Relaxed crystal structures

Nd2MgSiO6 (P21/c), relaxed in r2SCAN:
{"group": "P2_1/n", "cell": {"a": 5.372, "b": 5.313, "c": 7.541, "beta": 89.63}, "sites": [["Nd", "4e", 0.9951, 0.0105, 0.2492], ["Mg", "2b", 0.5, 0, 0], ["Si", "2c", 0, 0.5, 0], ["O", "4e", 0.0626, 0.4963, 0.2337], ["O", "4e", 0.7574, 0.2742, 0.0334], ["O", "4e", 0.2225, 0.2532, 0.9663]]}

MgAlBO4 (P1), relaxed in r2SCAN:
{"group": "P1", "cell": {"a": 4.34, "b": 19.643, "c": 5.66, "alpha": 89.86, "beta": 90.11, "gamma": 89.92}, "sites": [["Mg", "1a", 0.5, 0.25, 0], ["Mg", "1a", 0.9766, 0.6376, 0.2509], ["Mg", "1a", 0.0068, 0.36, 0.754], ["Mg", "1a", 0.0019, 0.863, 0.7488], ["Mg", "1a", 0.485, 0.115, 0.7478], ["Mg", "1a", 0.4789, 0.6117, 0.7514], ["Mg", "1a", 0.5086, 0.3869, 0.253], ["Mg", "1a", 0.5047, 0.8886, 0.2485], ["Al", "1a", 0.9952, 0.1427, 0.245], ["Al", "1a", -0.0093, 0.0026, -0.0028], ["Al", "1a", -0.0099, 0.0025, 0.4982], ["Al", "1a", -0.0054, 0.4996, 0.0013], ["Al", "1a", -0.0055, 0.4999, 0.5028], ["Al", "1a", 0.5019, 0.2482, 0.4966], ["Al", "1a", 0.4884, 0.751, -0.0007], ["Al", "1a", 0.4883, 0.751, 0.5005], ["B", "1a", 0.4002, 0.0468, 0.2482], ["B", "1a", 0.4017, 0.544, 0.2519], ["B", "1a", 0.585, 0.4562, 0.752], ["B", "1a", 0.5831, 0.959, 0.7481], ["B", "1a", 0.9258, 0.2039, 0.7443], ["B", "1a", 0.8982, 0.7074, 0.7504], ["B", "1a", 0.0795, 0.2976, 0.258], ["B", "1a", 0.0802, 0.7952, 0.2494], ["O", "1a", 0.733, 0.0452, 0.2477], ["O", "1a", 0.7333, 0.5412, 0.2518], ["O", "1a", 0.254, 0.4602, 0.7516], ["O", "1a", 0.251, 0.9635, 0.7481], ["O", "1a", 0.2509, 0.2043, 0.7348], ["O", "1a", 0.2291, 0.7114, 0.7503], ["O", "1a", 0.756, 0.2916, 0.2656], ["O", "1a", 0.7488, 0.7925, 0.2494], ["O", "1a", 0.2419, 0.2166, 0.2605], ["O", "1a", 0.2438, 0.7238, 0.25], ["O", "1a", 0.7699, 0.2713, 0.7354], ["O", "1a", 0.7309, 0.78, 0.7498], ["O", "1a", 0.7449, 0.0301, 0.7473], ["O", "1a", 0.7513, 0.5288, 0.7517], ["O", "1a", 0.2394, 0.4728, 0.2528], ["O", "1a", 0.2392, 0.9754, 0.2482], ["O", "1a", 0.2502, 0.0792, 0.0424], ["O", "1a", 0.2465, 0.0792, 0.453], ["O", "1a", 0.2571, 0.5754, 0.0398], ["O", "1a", 0.2575, 0.5756, 0.463], ["O", "1a", 0.73, 0.4256, 0.5412], ["O", "1a", 0.7272, 0.4256, 0.9634], ["O", "1a", 0.7257, 0.9281, 0.536], ["O", "1a", 0.7262, 0.9281, 0.9609], ["O", "1a", 0.772, 0.1691, 0.5186], ["O", "1a", 0.7972, 0.1674, 0.9613], ["O", "1a", 0.7548, 0.677, 0.5389], ["O", "1a", 0.7551, 0.677, 0.9622], ["O", "1a", 0.2114, 0.3282, 0.0522], ["O", "1a", 0.2395, 0.3235, 0.4697], ["O", "1a", 0.2242, 0.8267, 0.0376], ["O", "1a", 0.2245, 0.8267, 0.4608]]}

MgAlBO4 (P21), relaxed in r2SCAN:
{"group": "P2_1", "cell": {"a": 5.671, "b": 4.35, "c": 19.52, "beta": 89.51}, "sites": [["Mg", "2a", -0.0017, 0.5, 0.3764], ["Mg", "2a", 0.2493, 0.5077, 0.0129], ["Mg", "2a", 0.2425, 0.9833, 0.2665], ["Mg", "2a", 0.7528, 0.0113, 0.4863], ["Al", "2a", 0.7447, 0.4885, 0.2405], ["Al", "2a", -0.0035, -0.0053, 0.1266], ["Al", "2a", 0.4959, -0.0051, 0.1261], ["Al", "2a", 0.4911, 0.5084, 0.3748], ["B", "2a", 0.2456, 0.4152, 0.1686], ["B", "2a", 0.7474, 0.5813, 0.0819], ["B", "2a", 0.7411, 0.9089, 0.3239], ["B", "2a", 0.2583, 0.0907, 0.4194], ["O", "2a", 0.2458, 0.7441, 0.1644], ["O", "2a", 0.7475, 0.2498, 0.0846], ["O", "2a", 0.7372, 0.2391, 0.3195], ["O", "2a", 0.2644, 0.7635, 0.4142], ["O", "2a", 0.2622, 0.2432, 0.3459], ["O", "2a", 0.7334, 0.7753, 0.3935], ["O", "2a", 0.7447, 0.741, 0.1557], ["O", "2a", 0.2468, 0.2409, 0.0976], ["O", "2a", 0.0259, 0.2773, 0.1992], ["O", "2a", 0.4635, 0.2749, 0.199], ["O", "2a", 0.5382, 0.7272, 0.0512], ["O", "2a", 0.9587, 0.7275, 0.0514], ["O", "2a", 0.5327, 0.7435, 0.2893], ["O", "2a", 0.9425, 0.7622, 0.2862], ["O", "2a", 0.0522, 0.2138, 0.4541], ["O", "2a", 0.4735, 0.2468, 0.4489]]}

MgAlBO4 (Pc), relaxed in r2SCAN:
{"group": "Pn", "cell": {"a": 4.349, "b": 19.532, "c": 5.669, "beta": 90.4}, "sites": [["Mg", "2a", 0.5, 0.3755, 0.9983], ["Mg", "2a", 0.5087, 0.0129, 0.2385], ["Mg", "2a", 0.9843, 0.2663, 0.241], ["Mg", "2a", 0.0121, 0.4863, 0.757], ["Al", "2a", 0.4893, 0.2404, 0.7405], ["Al", "2a", 0.9956, 0.1265, 0.9896], ["Al", "2a", 0.9963, 0.126, 0.489], ["Al", "2a", 0.5105, 0.3751, 0.4908], ["B", "2a", 0.4163, 0.1685, 0.24], ["B", "2a", 0.5825, 0.0819, 0.7387], ["B", "2a", 0.9098, 0.3237, 0.7406], ["B", "2a", 0.0921, 0.4193, 0.259], ["O", "2a", 0.7453, 0.1643, 0.2404], ["O", "2a", 0.251, 0.0846, 0.7388], ["O", "2a", 0.2398, 0.3193, 0.7364], ["O", "2a", 0.7646, 0.4142, 0.2642], ["O", "2a", 0.2442, 0.3457, 0.2613], ["O", "2a", 0.7762, 0.3933, 0.7357], ["O", "2a", 0.7421, 0.1557, 0.7383], ["O", "2a", 0.2421, 0.0975, 0.2394], ["O", "2a", 0.2781, 0.1991, 0.021], ["O", "2a", 0.2762, 0.199, 0.4587], ["O", "2a", 0.7279, 0.0512, 0.5289], ["O", "2a", 0.7291, 0.0514, 0.9495], ["O", "2a", 0.7437, 0.2894, 0.5305], ["O", "2a", 0.7638, 0.2859, 0.9404], ["O", "2a", 0.2186, 0.4539, 0.0541], ["O", "2a", 0.2446, 0.4485, 0.4756]]}

MgAlBO4 (P21/m), relaxed in PBE0:
{"group": "P2_1/m", "cell": {"a": 4.336, "b": 5.644, "c": 19.601, "beta": 90}, "sites": [["Mg", "2a", 0, 0, 0], ["Mg", "2e", 0.9842, 0.25, 0.6387], ["Mg", "2e", 0.5132, 0.25, 0.3869], ["Mg", "2e", 0.5065, 0.25, 0.8925], ["Al", "2e", 0.9959, 0.25, 0.1343], ["Al", "4f", 0.5022, -0.0005, 0.2479], ["Al", "2c", 0, 0, 0.5], ["B", "2e", 0.414, 0.25, 0.0519], ["B", "2e", 0.4076, 0.25, 0.5436], ["B", "2e", 0.0895, 0.25, 0.2918], ["B", "2e", 0.0776, 0.25, 0.7937], ["O", "2e", 0.7429, 0.25, 0.0572], ["O", "2e", 0.7393, 0.25, 0.5406], ["O", "2e", 0.7573, 0.25, 0.2891], ["O", "2e", 0.7482, 0.25, 0.7896], ["O", "2e", 0.2468, 0.25, 0.2192], ["O", "2e", 0.2496, 0.25, 0.7237], ["O", "2e", 0.245, 0.25, 0.4721], ["O", "2e", 0.3006, 0.25, 0.9812], ["O", "4f", 0.2595, 0.0447, 0.0878], ["O", "4f", 0.2644, 0.0386, 0.5748], ["O", "4f", 0.2351, 0.0398, 0.3227], ["O", "4f", 0.2166, 0.0325, 0.8248]]}

MgAlBO4 (P21/m), relaxed in r2SCAN:
{"group": "P2_1/m", "cell": {"a": 4.343, "b": 5.647, "c": 19.602, "beta": 90.02}, "sites": [["Mg", "2a", 0, 0, 0], ["Mg", "2e", 0.9852, 0.25, 0.6387], ["Mg", "2e", 0.5123, 0.25, 0.387], ["Mg", "2e", 0.507, 0.25, 0.8924], ["Al", "2e", 0.9961, 0.25, 0.1343], ["Al", "4f", 0.5016, 0.9995, 0.248], ["Al", "2c", 0, 0, 0.5], ["B", "2e", 0.4145, 0.25, 0.0517], ["B", "2e", 0.4086, 0.25, 0.544], ["B", "2e", 0.0881, 0.25, 0.2924], ["B", "2e", 0.0773, 0.25, 0.794], ["O", "2e", 0.7431, 0.25, 0.057], ["O", "2e", 0.7399, 0.25, 0.5408], ["O", "2e", 0.7564, 0.25, 0.2894], ["O", "2e", 0.7485, 0.25, 0.7897], ["O", "2e", 0.2474, 0.25, 0.219], ["O", "2e", 0.2511, 0.25, 0.7234], ["O", "2e", 0.2439, 0.25, 0.4718], ["O", "2e", 0.3003, 0.25, 0.9808], ["O", "4f", 0.2591, 0.044, 0.0878], ["O", "4f", 0.2648, 0.0381, 0.575], ["O", "4f", 0.2345, 0.0392, 0.3229], ["O", "4f", 0.2172, 0.0319, 0.8249]]}
